Relaxed structures from a DFT study of gaseous SeH(SiMe3); name: hydrido(trimethylsilyl)selenium

They can include metastable forms and fragments. An ion may have rearranged or come apart. Learned potentials proposed many of the starting structures.

The neutral form of SeH(SiMe3) (3 C, 10 H, 1 Se and 1 Si atoms, singlet), relaxed in ωB97X-D3(BJ):
15
pbc="F F F"
Se 0.853 0.976 2.152
H -0.509 1.226 2.636
C -0.892 -1.442 0.508
Si 0.139 0.078 0.175
C -0.861 1.341 -0.768
C 1.708 -0.358 -0.737
H -1.785 -1.19 1.102
H -0.314 -2.194 1.066
H -1.231 -1.895 -0.439
H -1.753 1.643 -0.198
H -0.263 2.243 -0.968
H -1.198 0.925 -1.733
H 2.309 -1.086 -0.168
H 1.469 -0.805 -1.716
H 2.327 0.536 -0.912

The cation of SeH(SiMe3) (3 C, 10 H, 1 Se and 1 Si atoms, charge +1, doublet), relaxed in ωB97X-D3(BJ):
15
pbc="F F F"
Se -0.781 -2.34 -0.218
H -2.09 -2.028 0.385
C 0.02 0.222 1.782
Si 0.073 -0.059 -0.044
C -1.161 0.889 -1.04
C 1.75 -0.234 -0.788
H 0.653 -0.488 2.335
H -1.004 0.188 2.184
H 0.417 1.235 1.972
H -1.2 0.556 -2.088
H -0.842 1.946 -1.042
H -2.172 0.85 -0.608
H 2.246 0.752 -0.763
H 2.384 -0.936 -0.225
H 1.706 -0.553 -1.841

The anion of SeH(SiMe3) (3 C, 10 H, 1 Se and 1 Si atoms, charge -1, doublet), relaxed in ωB97X-D3(BJ):
15
pbc="F F F"
Se 0.98 0.998 2.198
H -1.197 1.168 2.54
C -0.81 -1.407 0.549
Si 0.251 0.136 0.303
C -0.782 1.349 -0.712
C 1.679 -0.394 -0.826
H -1.673 -1.159 1.187
H -0.227 -2.191 1.061
H -1.177 -1.81 -0.413
H -1.644 1.684 -0.114
H -0.182 2.238 -0.967
H -1.149 0.89 -1.648
H 2.306 -1.149 -0.323
H 1.304 -0.824 -1.773
H 2.321 0.47 -1.063
